Relaxed structures from a DFT study of O3 adsorbed on Ir(111) precovered with 1.9 acac per nm²

They can include metastable forms and reference structures, such as a clean host or a free molecule. Learned potentials proposed many of the starting structures, and made any amorphous part.

A slab (C15H21Ir150O9), relaxed in rev-vdW-DF2 with the first 100 atoms held:
195
Lattice="13.643 0 0 -6.8215 11.8152 0 0 0 30" pbc="T T F"
Ir 1.364 0.788 6
Ir 4.093 0.788 6
Ir 6.821 0.788 6
Ir 9.55 0.788 6
Ir 12.279 0.788 6
Ir 0 3.151 6
Ir 2.729 3.151 6
Ir 5.457 3.151 6
Ir 8.186 3.151 6
Ir 10.914 3.151 6
Ir -1.364 5.514 6
Ir 1.364 5.514 6
Ir 4.093 5.514 6
Ir 6.822 5.514 6
Ir 9.55 5.514 6
Ir -2.729 7.877 6
Ir 0 7.877 6
Ir 2.729 7.877 6
Ir 5.457 7.877 6
Ir 8.186 7.877 6
Ir -4.093 10.24 6
Ir -1.364 10.24 6
Ir 1.364 10.24 6
Ir 4.093 10.24 6
Ir 6.822 10.24 6
Ir 0 0 8.228
Ir 2.729 0 8.228
Ir 5.457 0 8.228
Ir 8.186 0 8.228
Ir 10.914 0 8.228
Ir -1.364 2.363 8.228
Ir 1.364 2.363 8.228
Ir 4.093 2.363 8.228
Ir 6.822 2.363 8.228
Ir 9.55 2.363 8.228
Ir -2.729 4.726 8.228
Ir 0 4.726 8.228
Ir 2.729 4.726 8.228
Ir 5.457 4.726 8.228
Ir 8.186 4.726 8.228
Ir -4.093 7.089 8.228
Ir -1.364 7.089 8.228
Ir 1.364 7.089 8.228
Ir 4.093 7.089 8.228
Ir 6.821 7.089 8.228
Ir -5.457 9.452 8.228
Ir -2.729 9.452 8.228
Ir 0 9.452 8.228
Ir 2.729 9.452 8.228
Ir 5.457 9.452 8.228
Ir 0 1.575 10.456
Ir 2.729 1.575 10.456
Ir 5.457 1.575 10.456
Ir 8.186 1.575 10.456
Ir 10.914 1.575 10.456
Ir -1.364 3.938 10.456
Ir 1.364 3.938 10.456
Ir 4.093 3.938 10.456
Ir 6.822 3.938 10.456
Ir 9.55 3.938 10.456
Ir -2.729 6.301 10.456
Ir 0 6.301 10.456
Ir 2.729 6.301 10.456
Ir 5.457 6.301 10.456
Ir 8.186 6.301 10.456
Ir -4.093 8.665 10.456
Ir -1.364 8.665 10.456
Ir 1.364 8.665 10.456
Ir 4.093 8.665 10.456
Ir 6.821 8.665 10.456
Ir -5.457 11.027 10.456
Ir -2.729 11.027 10.456
Ir 0 11.027 10.456
Ir 2.729 11.027 10.456
Ir 5.457 11.027 10.456
Ir 1.364 0.788 12.684
Ir 4.093 0.788 12.684
Ir 6.821 0.788 12.684
Ir 9.55 0.788 12.684
Ir 12.279 0.788 12.684
Ir 0 3.151 12.684
Ir 2.729 3.151 12.684
Ir 5.457 3.151 12.684
Ir 8.186 3.151 12.684
Ir 10.914 3.151 12.684
Ir -1.364 5.514 12.684
Ir 1.364 5.514 12.684
Ir 4.093 5.514 12.684
Ir 6.822 5.514 12.684
Ir 9.55 5.514 12.684
Ir -2.729 7.877 12.684
Ir 0 7.877 12.684
Ir 2.729 7.877 12.684
Ir 5.457 7.877 12.684
Ir 8.186 7.877 12.684
Ir -4.093 10.24 12.684
Ir -1.364 10.24 12.684
Ir 1.364 10.24 12.684
Ir 4.093 10.24 12.684
Ir 6.822 10.24 12.684
Ir 1.359 2.367 14.841
Ir 2.732 0.015 14.899
Ir 5.452 0.002 14.945
Ir 8.179 0.006 14.902
Ir -1.364 2.362 14.905
Ir 6.814 2.355 14.911
Ir 9.543 2.371 14.925
Ir -2.724 4.731 14.898
Ir -0.003 4.734 14.921
Ir 2.722 4.723 14.916
Ir 5.442 4.723 14.903
Ir 8.206 4.711 14.907
Ir -4.08 7.082 14.889
Ir -1.362 7.087 14.91
Ir 1.358 7.078 14.927
Ir 4.088 7.077 14.903
Ir 6.818 7.079 14.885
Ir 5.447 9.435 14.91
Ir -5.455 9.476 14.914
Ir -2.718 9.479 14.907
Ir 0.007 9.458 14.889
Ir 2.746 9.455 14.931
Ir -6.802 11.814 14.934
Ir 4.077 11.804 14.916
Ir 4.105 2.365 14.951
Ir -4.091 8.607 17.043
Ir 1.351 8.649 17.045
Ir 10.929 1.543 17.051
Ir -0.043 1.555 17.149
Ir 2.706 1.611 17.065
Ir 5.433 1.554 17.124
Ir 8.169 1.58 17.132
Ir 1.322 3.932 17.098
Ir 9.515 3.916 17.137
Ir 4.133 3.953 17.124
Ir 6.83 3.98 17.051
Ir 0 6.293 17.127
Ir 2.724 6.289 17.133
Ir 8.181 6.302 17.06
Ir -1.357 8.68 17.064
Ir 4.129 8.677 17.116
Ir 6.849 8.657 17.059
Ir 2.746 11.002 17.133
Ir 5.473 11.032 17.069
Ir -1.421 3.934 17.159
Ir -2.736 6.331 17.172
Ir 5.474 6.322 17.189
Ir -5.433 10.974 17.198
Ir -2.762 10.989 17.166
Ir 0.031 10.994 17.168
O 1.361 2.347 18.434
O 10.098 3.709 19.069
C -2.268 4.235 19.123
C 4.714 6.918 19.131
O 4.552 8.281 19.055
O 2.162 10.797 19.06
O -4.794 11.03 19.068
O -3.372 11.057 19.057
C 0.901 11.347 19.127
C 7.893 1.077 19.182
O 5.593 1.74 19.208
O 3.846 3.96 19.201
C -2.421 5.787 19.209
C 3.288 6.289 19.187
O -0.122 6.473 19.248
H 8.816 1.32 19.732
C 6.743 1.779 19.736
C 3.247 4.939 19.736
H 2.627 6.971 19.745
H -3.334 6.007 19.785
C -1.265 6.459 19.792
H 12.181 2.471 20.063
H 6.63 7.06 20.109
H 0.075 9.611 20.079
C -1.459 3.558 20.218
H -0.416 3.901 20.22
C 0.086 10.699 20.234
H -0.95 11.065 20.248
H 5.849 5.463 20.284
C 5.669 6.546 20.255
H 7.646 3.35 20.822
C 6.893 2.561 21.002
C 2.529 4.674 21.021
H 1.516 5.101 20.955
H -2.086 8.005 20.983
C -1.403 7.147 21.113
H 2.479 3.598 21.226
H -1.917 3.772 21.203
H 5.242 6.875 21.22
H 0.563 10.907 21.21
H 5.938 3.008 21.302
H -0.434 7.511 21.475
H 7.292 1.921 21.804
H 3.04 5.199 21.847
H -1.869 6.479 21.853

A slab (C15H21Ir150O9), relaxed in rev-vdW-DF2 with the first 100 atoms held:
195
Lattice="13.643 0 0 -6.8215 11.8152 0 0 0 32.5" pbc="T T F"
Ir 1.364 0.788 6
Ir 4.093 0.788 6
Ir 6.821 0.788 6
Ir 9.55 0.788 6
Ir 12.279 0.788 6
Ir 0 3.151 6
Ir 2.729 3.151 6
Ir 5.457 3.151 6
Ir 8.186 3.151 6
Ir 10.914 3.151 6
Ir -1.364 5.514 6
Ir 1.364 5.514 6
Ir 4.093 5.514 6
Ir 6.822 5.514 6
Ir 9.55 5.514 6
Ir -2.729 7.877 6
Ir 0 7.877 6
Ir 2.729 7.877 6
Ir 5.457 7.877 6
Ir 8.186 7.877 6
Ir -4.093 10.24 6
Ir -1.364 10.24 6
Ir 1.364 10.24 6
Ir 4.093 10.24 6
Ir 6.822 10.24 6
Ir 0 0 8.228
Ir 2.729 0 8.228
Ir 5.457 0 8.228
Ir 8.186 0 8.228
Ir 10.914 0 8.228
Ir -1.364 2.363 8.228
Ir 1.364 2.363 8.228
Ir 4.093 2.363 8.228
Ir 6.822 2.363 8.228
Ir 9.55 2.363 8.228
Ir -2.729 4.726 8.228
Ir 0 4.726 8.228
Ir 2.729 4.726 8.228
Ir 5.457 4.726 8.228
Ir 8.186 4.726 8.228
Ir -4.093 7.089 8.228
Ir -1.364 7.089 8.228
Ir 1.364 7.089 8.228
Ir 4.093 7.089 8.228
Ir 6.821 7.089 8.228
Ir -5.457 9.452 8.228
Ir -2.729 9.452 8.228
Ir 0 9.452 8.228
Ir 2.729 9.452 8.228
Ir 5.457 9.452 8.228
Ir 0 1.575 10.456
Ir 2.729 1.575 10.456
Ir 5.457 1.575 10.456
Ir 8.186 1.575 10.456
Ir 10.914 1.575 10.456
Ir -1.364 3.938 10.456
Ir 1.364 3.938 10.456
Ir 4.093 3.938 10.456
Ir 6.822 3.938 10.456
Ir 9.55 3.938 10.456
Ir -2.729 6.301 10.456
Ir 0 6.301 10.456
Ir 2.729 6.301 10.456
Ir 5.457 6.301 10.456
Ir 8.186 6.301 10.456
Ir -4.093 8.665 10.456
Ir -1.364 8.665 10.456
Ir 1.364 8.665 10.456
Ir 4.093 8.665 10.456
Ir 6.821 8.665 10.456
Ir -5.457 11.027 10.456
Ir -2.729 11.027 10.456
Ir 0 11.027 10.456
Ir 2.729 11.027 10.456
Ir 5.457 11.027 10.456
Ir 1.364 0.788 12.684
Ir 4.093 0.788 12.684
Ir 6.821 0.788 12.684
Ir 9.55 0.788 12.684
Ir 12.279 0.788 12.684
Ir 0 3.151 12.684
Ir 2.729 3.151 12.684
Ir 5.457 3.151 12.684
Ir 8.186 3.151 12.684
Ir 10.914 3.151 12.684
Ir -1.364 5.514 12.684
Ir 1.364 5.514 12.684
Ir 4.093 5.514 12.684
Ir 6.822 5.514 12.684
Ir 9.55 5.514 12.684
Ir -2.729 7.877 12.684
Ir 0 7.877 12.684
Ir 2.729 7.877 12.684
Ir 5.457 7.877 12.684
Ir 8.186 7.877 12.684
Ir -4.093 10.24 12.684
Ir -1.364 10.24 12.684
Ir 1.364 10.24 12.684
Ir 4.093 10.24 12.684
Ir 6.822 10.24 12.684
Ir 5.464 0 14.903
Ir -1.362 2.361 14.891
Ir 1.373 2.363 14.896
Ir 4.102 2.358 14.899
Ir 6.82 2.357 14.903
Ir 9.539 2.356 14.895
Ir -2.73 4.726 14.893
Ir 0.01 4.729 14.886
Ir 2.74 4.738 14.894
Ir 5.472 4.734 14.94
Ir 8.174 4.725 14.937
Ir -1.36 7.093 14.882
Ir 1.377 7.105 14.912
Ir 4.093 7.101 14.908
Ir 6.812 7.082 14.949
Ir 9.534 7.087 14.913
Ir -2.738 9.446 14.891
Ir 2.729 9.448 14.921
Ir 5.46 9.44 14.935
Ir 8.176 9.438 14.907
Ir 0.009 9.46 14.947
Ir -6.806 11.798 14.929
Ir -4.109 11.801 14.905
Ir 1.352 11.811 14.916
Ir 4.099 11.81 14.881
Ir -2.725 11.032 17.041
Ir -0.005 1.6 17.079
Ir 2.722 1.592 17.071
Ir 10.93 1.58 17.077
Ir -1.346 3.942 17.079
Ir 1.362 3.937 17.08
Ir 4.069 3.902 17.055
Ir 6.849 3.94 17.106
Ir 9.612 3.937 17.056
Ir -2.695 6.303 17.072
Ir -0.001 6.281 17.071
Ir 5.441 6.275 17.107
Ir 8.231 6.296 17.121
Ir -1.392 8.638 17.063
Ir 1.336 8.638 17.128
Ir 0.009 11.024 17.133
Ir -5.445 11.065 17.141
Ir 2.761 11.078 17.067
Ir 5.448 11.054 17.076
Ir 5.436 1.56 17.152
Ir 8.206 1.587 17.186
Ir 2.741 6.28 17.181
Ir -4.075 8.692 17.181
Ir 4.073 8.71 17.162
Ir 6.822 8.659 17.154
O 7.29 3.567 19.028
C 7.456 2.208 19.134
O 4.921 6.135 19.052
C 3.633 6.628 19.127
C -4.793 9.279 19.135
O -4.983 10.639 19.071
C 6.037 1.569 19.187
O 8.068 6.298 19.192
C 3.756 8.186 19.201
C 7.432 8.601 19.197
O 1.445 8.8 19.216
O -0.256 11.046 19.225
C 6.043 0.237 19.787
H 5.381 2.252 19.75
C 7.544 7.268 19.803
H 4.652 8.431 19.792
C 2.573 8.815 19.782
H 6.783 9.261 19.796
H -2.844 9.432 20.034
H 9.374 2.38 20.102
H 2.861 4.855 20.08
C 2.852 5.943 20.234
C -3.799 8.925 20.23
H 8.603 0.784 20.313
C 8.417 1.866 20.26
H 1.809 6.287 20.266
H -3.61 7.844 20.277
C 5.442 0.04 21.138
H 4.362 0.261 21.064
O 3.402 2.659 21.088
C 2.654 9.464 21.127
H 3.368 10.303 21.067
H 7.983 2.214 21.216
H 3.335 6.15 21.209
H 6.074 6.685 21.185
C 7.128 7.012 21.215
H -4.187 9.273 21.206
H 1.672 9.836 21.442
H -1.227 10.83 21.496
H 7.708 6.182 21.639
H 5.854 0.775 21.847
O 5.275 3.627 21.805
H 7.205 7.914 21.836
H 3.055 8.757 21.871
O 4.058 3.223 22.074

A slab (C15H21Ir150O9), relaxed in rev-vdW-DF2 with the first 100 atoms held:
195
Lattice="13.643 0 0 -6.8215 11.8152 0 0 0 32.5" pbc="T T F"
Ir 1.364 0.788 6
Ir 4.093 0.788 6
Ir 6.821 0.788 6
Ir 9.55 0.788 6
Ir 12.279 0.788 6
Ir 0 3.151 6
Ir 2.729 3.151 6
Ir 5.457 3.151 6
Ir 8.186 3.151 6
Ir 10.914 3.151 6
Ir -1.364 5.514 6
Ir 1.364 5.514 6
Ir 4.093 5.514 6
Ir 6.822 5.514 6
Ir 9.55 5.514 6
Ir -2.729 7.877 6
Ir 0 7.877 6
Ir 2.729 7.877 6
Ir 5.457 7.877 6
Ir 8.186 7.877 6
Ir -4.093 10.24 6
Ir -1.364 10.24 6
Ir 1.364 10.24 6
Ir 4.093 10.24 6
Ir 6.822 10.24 6
Ir 0 0 8.228
Ir 2.729 0 8.228
Ir 5.457 0 8.228
Ir 8.186 0 8.228
Ir 10.914 0 8.228
Ir -1.364 2.363 8.228
Ir 1.364 2.363 8.228
Ir 4.093 2.363 8.228
Ir 6.822 2.363 8.228
Ir 9.55 2.363 8.228
Ir -2.729 4.726 8.228
Ir 0 4.726 8.228
Ir 2.729 4.726 8.228
Ir 5.457 4.726 8.228
Ir 8.186 4.726 8.228
Ir -4.093 7.089 8.228
Ir -1.364 7.089 8.228
Ir 1.364 7.089 8.228
Ir 4.093 7.089 8.228
Ir 6.821 7.089 8.228
Ir -5.457 9.452 8.228
Ir -2.729 9.452 8.228
Ir 0 9.452 8.228
Ir 2.729 9.452 8.228
Ir 5.457 9.452 8.228
Ir 0 1.575 10.456
Ir 2.729 1.575 10.456
Ir 5.457 1.575 10.456
Ir 8.186 1.575 10.456
Ir 10.914 1.575 10.456
Ir -1.364 3.938 10.456
Ir 1.364 3.938 10.456
Ir 4.093 3.938 10.456
Ir 6.822 3.938 10.456
Ir 9.55 3.938 10.456
Ir -2.729 6.301 10.456
Ir 0 6.301 10.456
Ir 2.729 6.301 10.456
Ir 5.457 6.301 10.456
Ir 8.186 6.301 10.456
Ir -4.093 8.665 10.456
Ir -1.364 8.665 10.456
Ir 1.364 8.665 10.456
Ir 4.093 8.665 10.456
Ir 6.821 8.665 10.456
Ir -5.457 11.027 10.456
Ir -2.729 11.027 10.456
Ir 0 11.027 10.456
Ir 2.729 11.027 10.456
Ir 5.457 11.027 10.456
Ir 1.364 0.788 12.684
Ir 4.093 0.788 12.684
Ir 6.821 0.788 12.684
Ir 9.55 0.788 12.684
Ir 12.279 0.788 12.684
Ir 0 3.151 12.684
Ir 2.729 3.151 12.684
Ir 5.457 3.151 12.684
Ir 8.186 3.151 12.684
Ir 10.914 3.151 12.684
Ir -1.364 5.514 12.684
Ir 1.364 5.514 12.684
Ir 4.093 5.514 12.684
Ir 6.822 5.514 12.684
Ir 9.55 5.514 12.684
Ir -2.729 7.877 12.684
Ir 0 7.877 12.684
Ir 2.729 7.877 12.684
Ir 5.457 7.877 12.684
Ir 8.186 7.877 12.684
Ir -4.093 10.24 12.684
Ir -1.364 10.24 12.684
Ir 1.364 10.24 12.684
Ir 4.093 10.24 12.684
Ir 6.822 10.24 12.684
Ir 5.463 -0.001 14.904
Ir -1.362 2.361 14.891
Ir 1.373 2.363 14.895
Ir 4.103 2.357 14.901
Ir 6.82 2.356 14.904
Ir 9.538 2.357 14.896
Ir -2.729 4.726 14.893
Ir 0.01 4.729 14.887
Ir 2.739 4.738 14.893
Ir 5.473 4.733 14.941
Ir 8.173 4.725 14.939
Ir -1.36 7.093 14.883
Ir 1.377 7.104 14.913
Ir 4.092 7.101 14.908
Ir 6.811 7.083 14.95
Ir 9.533 7.086 14.913
Ir -2.738 9.445 14.891
Ir 2.729 9.448 14.922
Ir 5.46 9.44 14.936
Ir 8.176 9.437 14.907
Ir 0.009 9.461 14.948
Ir -6.806 11.798 14.929
Ir -4.109 11.801 14.905
Ir 1.352 11.811 14.917
Ir 4.098 11.81 14.882
Ir -2.725 11.032 17.042
Ir -0.007 1.599 17.079
Ir 2.721 1.593 17.071
Ir 10.927 1.581 17.077
Ir -1.345 3.942 17.079
Ir 1.362 3.936 17.079
Ir 4.068 3.903 17.054
Ir 6.85 3.937 17.108
Ir 9.612 3.937 17.057
Ir -2.696 6.302 17.073
Ir -0.002 6.281 17.072
Ir 5.441 6.275 17.106
Ir 8.229 6.297 17.124
Ir -1.391 8.638 17.063
Ir 1.336 8.639 17.129
Ir 0.009 11.026 17.134
Ir -5.444 11.065 17.141
Ir 2.761 11.077 17.068
Ir 5.448 11.055 17.077
Ir 5.433 1.561 17.159
Ir 8.203 1.588 17.191
Ir 2.743 6.28 17.185
Ir -4.075 8.69 17.178
Ir 4.073 8.71 17.164
Ir 6.822 8.662 17.156
O 7.27 3.565 19.037
C 7.451 2.206 19.141
O 4.932 6.14 19.057
C 3.641 6.627 19.132
C -4.788 9.274 19.133
O -4.971 10.637 19.069
C 6.031 1.561 19.199
O 8.039 6.297 19.193
C 3.753 8.186 19.203
C 7.435 8.608 19.203
O 1.442 8.795 19.217
O -0.251 11.046 19.227
C 6.046 0.227 19.802
H 5.383 2.242 19.773
C 7.516 7.269 19.802
H 4.649 8.44 19.791
C 2.567 8.81 19.786
H 6.792 9.275 19.8
H -2.829 9.412 20.014
H 9.367 2.389 20.104
H 2.86 4.852 20.069
C 2.869 5.937 20.245
C -3.787 8.916 20.22
H 8.607 0.787 20.314
C 8.413 1.868 20.266
H 1.829 6.289 20.297
H -3.608 7.833 20.271
H 4.396 0.264 21.123
C 2.644 9.455 21.133
H 3.338 10.311 21.069
C 5.473 0.024 21.162
H 7.982 2.205 21.227
H 3.369 6.125 21.214
C 7.101 7.024 21.217
H -4.161 9.273 21.198
H 6.074 7.385 21.37
H 7.158 5.955 21.455
H 1.658 9.807 21.458
H -1.215 10.804 21.498
H 5.919 0.724 21.891
H 7.751 7.598 21.899
H 3.067 8.758 21.873
O 6.446 3.049 23.38
O 6.43 1.096 24.425
O 6.459 2.392 24.507
